Relaxed surfaces of VCo (Fd-3m)

Miller indices refer to the conventional cell with roughly a = 5.8 Å. A slab's termination, or an adsorbate's site, needn't be the most stable one. Unless it was free, the lattice is the bulk crystal's, which may come from another functional.

A (111) slab (8 Co and 8 V atoms, net moment 9.8 μB), relaxed in r2SCAN:
16
Lattice="4.0584 0 0 -2.0292 3.5147 0 0 0 26.9862" pbc="T T F"
V 0 0 7.462
Co 0 2.343 8.328
Co 2.029 1.172 8.72
V 0 0 9.78
V 0 2.343 10.612
Co 2.029 1.172 11.396
Co 0 0 12.267
V 0 2.343 13.098
V 2.029 1.172 13.888
Co 0 0 14.719
Co 0 2.343 15.59
V 2.029 1.172 16.375
V 0 0 17.206
Co 0 2.343 18.266
Co 2.029 1.172 18.658
V 0 0 19.524

A (110) slab (12 Co and 12 V atoms, net moment 14.3 μB), relaxed in r2SCAN:
24
Lattice="4.0584 0 0 0 5.7394 0 0 0 24.706" pbc="T T F"
V 2.029 1.544 7.246
V 0 5.631 7.246
Co 0 2.888 7.379
Co 2.029 4.286 7.379
Co 2.029 0.033 9.267
Co 0 1.402 9.267
V 2.029 2.86 9.332
V 0 4.314 9.332
V 2.029 1.44 11.339
Co 0 2.853 11.35
Co 2.029 4.321 11.35
V 0 5.734 11.339
Co 0 1.452 13.356
V 2.029 2.865 13.367
V 0 4.31 13.367
Co 2.029 5.723 13.356
V 2.029 1.445 15.374
Co 0 2.903 15.439
Co 2.029 4.271 15.439
V 0 5.73 15.374
Co 2.029 0.018 17.327
Co 0 1.417 17.327
V 2.029 2.761 17.46
V 0 4.413 17.46

A (331) slab (16 Co and 16 V atoms, net moment 17.1 μB), relaxed in r2SCAN:
32
Lattice="4.0584 0 0 2.0292 8.845 0 0 0 24.7645" pbc="T T F"
V 4.058 0.121 7.457
Co 4.058 7.388 7.721
Co 2.029 6.09 8.027
V 4.058 4.654 8.253
V 2.029 3.082 8.528
Co 4.058 1.874 9.027
Co 2.029 0.48 9.077
V 2.029 7.915 9.609
V 4.058 6.531 9.939
Co 2.029 5.066 10.207
Co 4.058 3.751 10.571
V 2.029 2.346 10.831
V 4.058 0.912 11.215
Co 4.058 8.41 11.562
Co 2.029 6.982 11.939
V 4.058 5.586 12.202
V 2.029 4.19 12.562
Co 4.058 2.795 12.825
Co 2.029 1.367 13.203
V 4.058 0.019 13.55
V 4.058 7.43 13.934
Co 2.029 6.025 14.193
Co 4.058 4.711 14.557
V 2.029 3.245 14.826
V 4.059 1.861 15.155
Co 2.029 0.451 15.687
Co 2.029 7.902 15.737
V 4.059 6.694 16.236
V 2.029 5.122 16.511
Co 4.058 3.686 16.738
Co 2.029 2.388 17.044
V 4.059 0.81 17.308

A (311) slab (12 Co and 12 V atoms, net moment 13.5 μB), relaxed in r2SCAN:
24
Lattice="4.0584 0 0 -2.0292 6.7301 0 0 0 24.5104" pbc="T T F"
V 2.029 1.305 7.405
Co 0 5.036 7.861
Co 0 2.486 8.106
V 2.029 6.726 8.601
V 2.029 4.127 8.856
Co 2.029 1.816 9.559
Co 0 6.102 9.877
V 0 3.683 10.285
V 0 1.196 10.701
Co 2.029 5.488 11.171
Co 2.029 3.069 11.643
V 2.029 0.618 12.065
V 0 4.888 12.445
Co 0 2.438 12.867
Co 0 0.019 13.339
V 2.029 4.311 13.81
V 2.029 1.823 14.225
Co 0 6.135 14.633
Co 0 3.69 14.952
V 0 1.379 15.654
V 2.029 5.511 15.909
Co 2.029 3.02 16.405
Co 2.029 0.47 16.65
V 0 4.201 17.106

A (211) slab (18 Co and 18 V atoms, net moment 28.1 μB), relaxed in r2SCAN:
36
Lattice="4.0584 0 0 0 9.941 0 0 0 25.104" pbc="T T F"
Co 2.029 2.4 7.513
V 2.029 9.751 7.468
V 0 4.185 8.28
Co 0 1.631 8.379
V 0 6.818 8.472
Co 0 9.219 8.611
V 2.029 3.392 9.588
Co 2.029 5.824 9.565
Co 2.029 8.248 9.572
V 2.029 0.84 9.706
Co 0 4.952 10.724
Co 0 2.509 10.789
V 0 7.44 10.754
V 0 0.021 10.862
V 2.029 6.597 11.922
Co 2.029 1.673 12.035
V 2.029 4.103 11.964
Co 2.029 9.083 11.971
V 0 3.353 13.14
Co 0 5.783 13.069
Co 0 8.314 13.133
V 0 0.859 13.182
V 2.029 7.435 14.242
V 2.029 0.015 14.35
Co 2.029 4.946 14.315
Co 2.029 2.504 14.38
V 0 6.616 15.398
Co 0 1.632 15.539
V 0 4.064 15.516
Co 0 9.149 15.532
Co 2.029 8.178 16.493
V 2.029 0.638 16.632
Co 2.029 5.825 16.725
V 2.029 3.27 16.824
Co 0 5.056 17.591
V 0 7.646 17.636
